Relaxed structures from a DFT study of the reaction WCl5 → WCl4* + Cl* (dissociative adsorption) on bare Ir(111)

They can include metastable forms and reference structures, such as a clean host or a free molecule. Learned potentials proposed many of the starting structures, and made any amorphous part.

A slab (Cl5Ir64W, net moment 0.7 μB), relaxed in r2SCAN+rVV10 with the first 32 atoms held:
70
Lattice="10.8437 0 0 -5.4218 9.3909 0 0 0 25" pbc="T T F"
Ir 0 1.565 6
Ir 2.711 1.565 6
Ir 5.422 1.565 6
Ir 8.133 1.565 6
Ir -1.355 3.913 6
Ir 1.355 3.913 6
Ir 4.066 3.913 6
Ir 6.777 3.913 6
Ir -2.711 6.261 6
Ir 0 6.261 6
Ir 2.711 6.261 6
Ir 5.422 6.261 6
Ir -4.066 8.608 6
Ir -1.355 8.608 6
Ir 1.355 8.608 6
Ir 4.066 8.608 6
Ir 1.355 0.783 8.213
Ir 4.066 0.783 8.213
Ir 6.777 0.783 8.213
Ir 9.488 0.783 8.213
Ir 0 3.13 8.213
Ir 2.711 3.13 8.213
Ir 5.422 3.13 8.213
Ir 8.133 3.13 8.213
Ir -1.356 5.478 8.213
Ir 1.355 5.478 8.213
Ir 4.066 5.478 8.213
Ir 6.777 5.478 8.213
Ir -2.711 7.826 8.213
Ir 0 7.826 8.213
Ir 2.711 7.826 8.213
Ir 5.422 7.826 8.213
Ir 0 0.004 10.38
Ir 2.713 0.024 10.409
Ir 5.418 0.001 10.384
Ir -1.354 2.351 10.378
Ir 1.363 2.353 10.381
Ir 4.051 2.362 10.438
Ir 6.765 2.351 10.378
Ir -2.71 4.698 10.379
Ir 0.006 4.703 10.38
Ir 2.721 4.703 10.447
Ir 5.41 4.698 10.386
Ir -4.065 7.048 10.37
Ir -1.337 7.037 10.407
Ir 1.359 7.027 10.438
Ir 4.061 7.035 10.386
Ir 2.704 9.384 10.379
Ir -0.03 1.565 12.546
Ir -1.372 3.888 12.546
Ir 6.806 3.909 12.545
Ir 5.465 6.286 12.537
Ir 4.077 8.635 12.545
Ir 2.688 1.531 12.636
Ir 5.449 1.549 12.559
Ir 8.127 1.563 12.558
Ir 1.318 3.892 12.581
Ir -2.727 6.265 12.553
Ir -0.04 6.257 12.635
Ir -4.071 8.59 12.554
Ir -1.353 8.609 12.562
Ir 1.354 8.64 12.557
Ir 4.111 3.908 12.721
Ir 2.729 6.301 12.721
W 2.326 4.471 14.781
Cl 2.243 1.935 14.96
Cl 0.092 5.677 14.961
Cl 4.656 3.945 15.061
Cl 3.042 6.751 15.06
Cl 1.94 4.251 17.061

A slab (Cl5Ir64W, net moment 0.7 μB), relaxed in r2SCAN+rVV10 with the first 32 atoms held:
70
Lattice="10.8437 0 0 -5.4218 9.3909 0 0 0 25" pbc="T T F"
Ir 0 1.565 6
Ir 2.711 1.565 6
Ir 5.422 1.565 6
Ir 8.133 1.565 6
Ir -1.355 3.913 6
Ir 1.355 3.913 6
Ir 4.066 3.913 6
Ir 6.777 3.913 6
Ir -2.711 6.261 6
Ir 0 6.261 6
Ir 2.711 6.261 6
Ir 5.422 6.261 6
Ir -4.066 8.608 6
Ir -1.355 8.608 6
Ir 1.355 8.608 6
Ir 4.066 8.608 6
Ir 1.355 0.783 8.213
Ir 4.066 0.783 8.213
Ir 6.777 0.783 8.213
Ir 9.488 0.783 8.213
Ir 0 3.13 8.213
Ir 2.711 3.13 8.213
Ir 5.422 3.13 8.213
Ir 8.133 3.13 8.213
Ir -1.356 5.478 8.213
Ir 1.355 5.478 8.213
Ir 4.066 5.478 8.213
Ir 6.777 5.478 8.213
Ir -2.711 7.826 8.213
Ir 0 7.826 8.213
Ir 2.711 7.826 8.213
Ir 5.422 7.826 8.213
Ir -0.002 0.009 10.377
Ir 8.129 0.009 10.376
Ir -1.358 2.351 10.36
Ir 1.353 2.364 10.395
Ir 4.065 2.356 10.378
Ir 6.776 2.364 10.396
Ir -2.709 4.716 10.422
Ir -0.007 4.715 10.422
Ir 2.686 4.688 10.425
Ir 5.443 4.688 10.424
Ir -1.359 7.034 10.436
Ir 1.352 7.039 10.387
Ir 4.063 7.034 10.382
Ir 6.775 7.04 10.387
Ir -2.714 9.39 10.376
Ir -0.002 9.389 10.378
Ir -0.021 1.549 12.539
Ir 8.153 1.549 12.541
Ir -4.082 8.635 12.543
Ir 1.371 8.637 12.544
Ir -1.356 8.666 12.545
Ir 2.723 1.557 12.554
Ir 5.408 1.557 12.554
Ir -1.354 3.888 12.584
Ir 1.378 3.886 12.639
Ir 4.066 3.913 12.567
Ir 6.756 3.886 12.639
Ir 2.733 6.279 12.555
Ir 5.4 6.277 12.555
Ir 4.068 8.607 12.56
Ir -2.73 6.305 12.731
Ir 0.021 6.306 12.732
W -1.359 5.04 14.797
Cl 0.785 3.68 14.959
Cl 7.343 3.679 14.96
Cl -2.992 6.78 15.072
Cl 0.276 6.781 15.071
Cl -1.357 4.615 17.084

A slab (Cl5Ir64W, net moment 0.9 μB), relaxed in r2SCAN+rVV10 with the first 32 atoms held:
70
Lattice="10.8437 0 0 -5.4218 9.3909 0 0 0 25" pbc="T T F"
Ir 0 1.565 6
Ir 2.711 1.565 6
Ir 5.422 1.565 6
Ir 8.133 1.565 6
Ir -1.355 3.913 6
Ir 1.355 3.913 6
Ir 4.066 3.913 6
Ir 6.777 3.913 6
Ir -2.711 6.261 6
Ir 0 6.261 6
Ir 2.711 6.261 6
Ir 5.422 6.261 6
Ir -4.066 8.608 6
Ir -1.355 8.608 6
Ir 1.355 8.608 6
Ir 4.066 8.608 6
Ir 1.355 0.783 8.213
Ir 4.066 0.783 8.213
Ir 6.777 0.783 8.213
Ir 9.488 0.783 8.213
Ir 0 3.13 8.213
Ir 2.711 3.13 8.213
Ir 5.422 3.13 8.213
Ir 8.133 3.13 8.213
Ir -1.356 5.478 8.213
Ir 1.355 5.478 8.213
Ir 4.066 5.478 8.213
Ir 6.777 5.478 8.213
Ir -2.711 7.826 8.213
Ir 0 7.826 8.213
Ir 2.711 7.826 8.213
Ir 5.422 7.826 8.213
Ir -0.002 0.011 10.377
Ir 2.708 0.031 10.421
Ir 4.051 2.347 10.401
Ir 6.773 2.35 10.38
Ir -1.361 2.358 10.392
Ir 1.343 2.351 10.37
Ir -2.689 4.693 10.415
Ir -0.008 4.705 10.433
Ir 2.705 4.702 10.38
Ir 5.415 4.694 10.376
Ir -4.062 7.048 10.375
Ir -1.354 7.046 10.395
Ir 1.346 7.027 10.448
Ir 4.049 7.034 10.4
Ir -0.006 9.388 10.384
Ir 2.702 9.386 10.382
Ir -0.017 1.517 12.533
Ir 4.109 3.913 12.536
Ir 5.451 6.271 12.55
Ir 8.103 1.55 12.551
Ir 5.423 1.566 12.563
Ir 1.379 3.901 12.557
Ir 6.765 3.916 12.556
Ir -2.741 6.278 12.555
Ir 2.758 6.28 12.634
Ir -4.074 8.597 12.563
Ir -1.362 8.633 12.558
Ir 1.356 8.645 12.561
Ir 4.072 8.621 12.556
Ir 2.681 1.597 12.665
Ir -1.398 3.889 12.672
Ir -0.017 6.303 12.735
W 0.839 4.535 14.843
Cl 2.178 2.264 14.972
Cl 2.867 5.89 15.008
Cl -1.306 3.483 15.056
Cl -0.316 6.608 15.097
Cl 1.1 4.273 17.143

A slab (Cl5Ir64W, net moment 0.7 μB), relaxed in r2SCAN+rVV10 with the first 32 atoms held:
70
Lattice="10.8437 0 0 -5.4218 9.3909 0 0 0 25" pbc="T T F"
Ir 0 1.565 6
Ir 2.711 1.565 6
Ir 5.422 1.565 6
Ir 8.133 1.565 6
Ir -1.356 3.913 6
Ir 1.356 3.913 6
Ir 4.066 3.913 6
Ir 6.777 3.913 6
Ir -2.711 6.261 6
Ir 0 6.261 6
Ir 2.711 6.261 6
Ir 5.422 6.261 6
Ir -4.066 8.608 6
Ir -1.356 8.608 6
Ir 1.356 8.608 6
Ir 4.066 8.608 6
Ir 1.356 0.783 8.214
Ir 4.066 0.783 8.214
Ir 6.777 0.783 8.214
Ir 9.488 0.783 8.214
Ir 0 3.13 8.214
Ir 2.711 3.13 8.214
Ir 5.422 3.13 8.214
Ir 8.133 3.13 8.214
Ir -1.356 5.478 8.214
Ir 1.356 5.478 8.214
Ir 4.066 5.478 8.214
Ir 6.777 5.478 8.214
Ir -2.711 7.826 8.214
Ir 0 7.826 8.214
Ir 2.711 7.826 8.214
Ir 5.422 7.826 8.214
Ir 0.001 0.005 10.371
Ir 4.063 2.348 10.384
Ir 6.771 2.341 10.379
Ir -1.356 2.353 10.381
Ir 1.357 2.372 10.409
Ir -2.71 4.699 10.378
Ir 0.007 4.701 10.381
Ir 2.696 4.709 10.438
Ir 5.41 4.698 10.379
Ir -4.065 7.046 10.379
Ir 4.055 7.046 10.387
Ir -1.35 7.051 10.381
Ir 1.365 7.051 10.447
Ir -2.693 9.385 10.408
Ir 0.003 9.374 10.438
Ir 2.705 9.383 10.386
Ir 8.143 1.592 12.546
Ir -1.385 3.913 12.546
Ir -2.727 6.236 12.547
Ir 5.451 6.258 12.545
Ir 4.11 8.633 12.538
Ir -0.004 1.547 12.554
Ir 2.713 1.565 12.563
Ir 5.421 1.597 12.558
Ir 1.334 3.878 12.636
Ir 4.094 3.897 12.559
Ir 6.772 3.911 12.559
Ir -0.038 6.24 12.583
Ir -4.082 8.613 12.554
Ir -1.396 8.605 12.636
Ir 2.756 6.255 12.719
Ir 1.373 8.649 12.72
W 0.968 6.817 14.781
Cl 0.887 4.282 14.959
Cl -1.263 8.025 14.962
Cl 3.3 6.291 15.06
Cl 1.688 9.096 15.058
Cl 0.581 6.595 17.061

A slab (Cl5Ir64W, net moment 0.7 μB), relaxed in r2SCAN+rVV10 with the first 32 atoms held:
70
Lattice="10.8437 0 0 -5.4218 9.3909 0 0 0 25" pbc="T T F"
Ir 0 1.565 6
Ir 2.711 1.565 6
Ir 5.422 1.565 6
Ir 8.133 1.565 6
Ir -1.355 3.913 6
Ir 1.355 3.913 6
Ir 4.066 3.913 6
Ir 6.777 3.913 6
Ir -2.711 6.261 6
Ir 0 6.261 6
Ir 2.711 6.261 6
Ir 5.422 6.261 6
Ir -4.066 8.608 6
Ir -1.355 8.608 6
Ir 1.355 8.608 6
Ir 4.066 8.608 6
Ir 1.355 0.783 8.213
Ir 4.066 0.783 8.213
Ir 6.777 0.783 8.213
Ir 9.488 0.783 8.213
Ir 0 3.13 8.213
Ir 2.711 3.13 8.213
Ir 5.422 3.13 8.213
Ir 8.133 3.13 8.213
Ir -1.356 5.478 8.213
Ir 1.355 5.478 8.213
Ir 4.066 5.478 8.213
Ir 6.777 5.478 8.213
Ir -2.711 7.826 8.213
Ir 0 7.826 8.213
Ir 2.711 7.826 8.213
Ir 5.422 7.826 8.213
Ir 0.006 0.013 10.394
Ir 5.415 0 10.376
Ir 6.782 2.348 10.377
Ir -1.345 2.351 10.371
Ir 1.361 2.351 10.425
Ir 4.061 2.354 10.377
Ir -2.707 4.692 10.373
Ir 0.005 4.712 10.432
Ir 2.695 4.68 10.41
Ir 5.418 4.698 10.371
Ir -1.36 7.047 10.378
Ir 1.353 7.04 10.38
Ir 4.068 7.05 10.381
Ir -4.072 7.067 10.404
Ir 2.692 9.381 10.409
Ir 2.712 0.008 10.47
Ir 5.459 1.593 12.536
Ir -1.397 3.905 12.548
Ir 4.101 3.929 12.548
Ir -2.731 6.224 12.549
Ir 4.049 8.594 12.55
Ir 8.134 1.575 12.558
Ir 6.781 3.912 12.56
Ir -0.007 6.237 12.572
Ir 5.42 6.236 12.556
Ir 2.75 6.256 12.553
Ir -4.071 8.559 12.648
Ir -1.352 8.601 12.568
Ir 1.401 8.629 12.588
Ir -0.064 1.552 12.665
Ir 2.779 1.552 12.687
Ir 1.372 3.947 12.682
Cl -0.004 7.82 14.505
W 0.946 1.695 14.774
Cl 3.323 1.691 15.074
Cl 1.125 4.056 15.114
Cl -4.269 8.687 15.087
Cl -0.663 1.632 16.388

A slab (Cl5Ir64W, net moment 0.7 μB), relaxed in r2SCAN+rVV10 with the first 32 atoms held:
70
Lattice="10.8437 0 0 -5.4218 9.3909 0 0 0 25" pbc="T T F"
Ir 0 1.565 6
Ir 2.711 1.565 6
Ir 5.422 1.565 6
Ir 8.133 1.565 6
Ir -1.355 3.913 6
Ir 1.355 3.913 6
Ir 4.066 3.913 6
Ir 6.777 3.913 6
Ir -2.711 6.261 6
Ir 0 6.261 6
Ir 2.711 6.261 6
Ir 5.422 6.261 6
Ir -4.066 8.608 6
Ir -1.355 8.608 6
Ir 1.355 8.608 6
Ir 4.066 8.608 6
Ir 1.355 0.783 8.213
Ir 4.066 0.783 8.213
Ir 6.777 0.783 8.213
Ir 9.488 0.783 8.213
Ir 0 3.13 8.213
Ir 2.711 3.13 8.213
Ir 5.422 3.13 8.213
Ir 8.133 3.13 8.213
Ir -1.356 5.478 8.213
Ir 1.355 5.478 8.213
Ir 4.066 5.478 8.213
Ir 6.777 5.478 8.213
Ir -2.711 7.826 8.213
Ir 0 7.826 8.213
Ir 2.711 7.826 8.213
Ir 5.422 7.826 8.213
Ir 0.003 0.003 10.374
Ir 2.719 0.011 10.449
Ir 5.414 0.001 10.381
Ir 1.354 2.341 10.424
Ir 4.054 2.345 10.397
Ir -1.338 2.352 10.433
Ir 6.778 2.351 10.375
Ir -2.695 4.688 10.402
Ir 0.003 4.705 10.432
Ir 2.703 4.685 10.373
Ir 5.409 4.69 10.374
Ir -1.354 7.039 10.384
Ir 1.351 7.04 10.376
Ir 4.06 7.038 10.377
Ir 6.775 7.045 10.371
Ir 2.688 9.383 10.41
Ir 5.44 1.593 12.547
Ir 4.088 3.94 12.549
Ir -2.759 6.258 12.547
Ir 4.059 8.578 12.542
Ir 8.097 1.56 12.553
Ir -1.403 3.924 12.647
Ir 6.76 3.915 12.558
Ir 0.004 6.256 12.564
Ir 2.745 6.251 12.552
Ir 5.421 6.259 12.56
Ir -4.082 8.568 12.55
Ir -1.386 8.613 12.579
Ir 1.391 8.63 12.587
Ir -0.051 1.514 12.679
Ir 2.738 1.545 12.679
Ir 1.386 3.97 12.672
Cl -0.003 7.809 14.504
W 0.982 3.054 14.786
Cl -0.204 0.997 15.07
Cl 2.946 1.726 15.117
Cl -1.202 4.062 15.087
Cl 1.737 4.501 16.377

A slab (Cl5Ir64W), relaxed in r2SCAN+rVV10 with the first 32 atoms held:
70
Lattice="10.8437 0 0 -5.4218 9.3909 0 0 0 25" pbc="T T F"
Ir 0 1.565 6
Ir 2.711 1.565 6
Ir 5.422 1.565 6
Ir 8.133 1.565 6
Ir -1.355 3.913 6
Ir 1.355 3.913 6
Ir 4.066 3.913 6
Ir 6.777 3.913 6
Ir -2.711 6.261 6
Ir 0 6.261 6
Ir 2.711 6.261 6
Ir 5.422 6.261 6
Ir -4.066 8.608 6
Ir -1.355 8.608 6
Ir 1.355 8.608 6
Ir 4.066 8.608 6
Ir 1.355 0.783 8.213
Ir 4.066 0.783 8.213
Ir 6.777 0.783 8.213
Ir 9.488 0.783 8.213
Ir 0 3.13 8.213
Ir 2.711 3.13 8.213
Ir 5.422 3.13 8.213
Ir 8.133 3.13 8.213
Ir -1.356 5.478 8.213
Ir 1.355 5.478 8.213
Ir 4.066 5.478 8.213
Ir 6.777 5.478 8.213
Ir -2.711 7.826 8.213
Ir 0 7.826 8.213
Ir 2.711 7.826 8.213
Ir 5.422 7.826 8.213
Ir 0.005 0.006 10.373
Ir 2.722 0.006 10.439
Ir 5.412 0.003 10.385
Ir 1.363 2.345 10.424
Ir 4.053 2.346 10.399
Ir -1.348 2.357 10.391
Ir 6.777 2.351 10.385
Ir -2.696 4.686 10.403
Ir -0.007 4.71 10.421
Ir 2.707 4.686 10.377
Ir 5.413 4.694 10.38
Ir -4.069 7.049 10.381
Ir -1.356 7.04 10.385
Ir 1.353 7.04 10.381
Ir 4.064 7.043 10.384
Ir 2.691 9.382 10.414
Ir 5.447 1.593 12.549
Ir -0.024 1.544 12.626
Ir 8.133 1.555 12.557
Ir -1.389 3.92 12.621
Ir 1.37 3.941 12.643
Ir 4.092 3.942 12.556
Ir 6.761 3.918 12.558
Ir 0.016 6.238 12.574
Ir 2.74 6.243 12.557
Ir -2.753 6.257 12.552
Ir 5.422 6.262 12.565
Ir -4.091 8.573 12.559
Ir -1.379 8.612 12.568
Ir 1.403 8.627 12.588
Ir 4.08 8.617 12.56
Ir 2.726 1.552 12.782
Cl 0.013 7.797 14.495
W 1.146 2.538 14.714
Cl -1.101 3.759 14.976
Cl 3.196 1.42 15.158
Cl 0.055 0.952 15.974
Cl 1.834 4.234 16.101

A slab (Cl5Ir64W, net moment 0.7 μB), relaxed in r2SCAN+rVV10 with the first 32 atoms held:
70
Lattice="10.8437 0 0 -5.4218 9.3909 0 0 0 25" pbc="T T F"
Ir 0 1.565 6
Ir 2.711 1.565 6
Ir 5.422 1.565 6
Ir 8.133 1.565 6
Ir -1.356 3.913 6
Ir 1.356 3.913 6
Ir 4.066 3.913 6
Ir 6.777 3.913 6
Ir -2.711 6.261 6
Ir 0 6.261 6
Ir 2.711 6.261 6
Ir 5.422 6.261 6
Ir -4.066 8.608 6
Ir -1.356 8.608 6
Ir 1.356 8.608 6
Ir 4.066 8.608 6
Ir 1.356 0.783 8.214
Ir 4.066 0.783 8.214
Ir 6.777 0.783 8.214
Ir 9.488 0.783 8.214
Ir 0 3.13 8.214
Ir 2.711 3.13 8.214
Ir 5.422 3.13 8.214
Ir 8.133 3.13 8.214
Ir -1.356 5.478 8.214
Ir 1.356 5.478 8.214
Ir 4.066 5.478 8.214
Ir 6.777 5.478 8.214
Ir -2.711 7.826 8.214
Ir 0 7.826 8.214
Ir 2.711 7.826 8.214
Ir 5.422 7.826 8.214
Ir 2.688 0.004 10.432
Ir 5.417 0.002 10.376
Ir 4.044 2.339 10.404
Ir 6.782 2.344 10.375
Ir 9.49 2.338 10.375
Ir 1.346 2.358 10.431
Ir -2.708 4.69 10.377
Ir 0.002 4.692 10.376
Ir 2.707 4.692 10.385
Ir 5.42 4.696 10.37
Ir -1.339 7.034 10.409
Ir 1.359 7.045 10.381
Ir 6.768 7.046 10.375
Ir 4.051 7.054 10.449
Ir 2.719 9.39 10.396
Ir 5.42 9.384 10.427
Ir 8.112 1.592 12.549
Ir 4.116 3.911 12.55
Ir -2.703 6.233 12.542
Ir 1.338 8.638 12.547
Ir 2.761 1.577 12.648
Ir 5.441 1.566 12.558
Ir -1.389 3.903 12.553
Ir 1.353 3.91 12.565
Ir 6.781 3.912 12.56
Ir 5.437 6.22 12.551
Ir -0.037 6.283 12.585
Ir 2.741 6.264 12.582
Ir -1.321 8.602 12.553
Ir -0.029 1.623 12.671
Ir -4.013 8.558 12.681
Ir 4.041 8.59 12.683
Cl 1.364 5.462 14.506
W 0.364 0.697 14.783
Cl 2.55 1.707 15.086
Cl -3.868 8.033 15.074
Cl 3.82 8.762 15.115
Cl -0.386 2.138 16.384
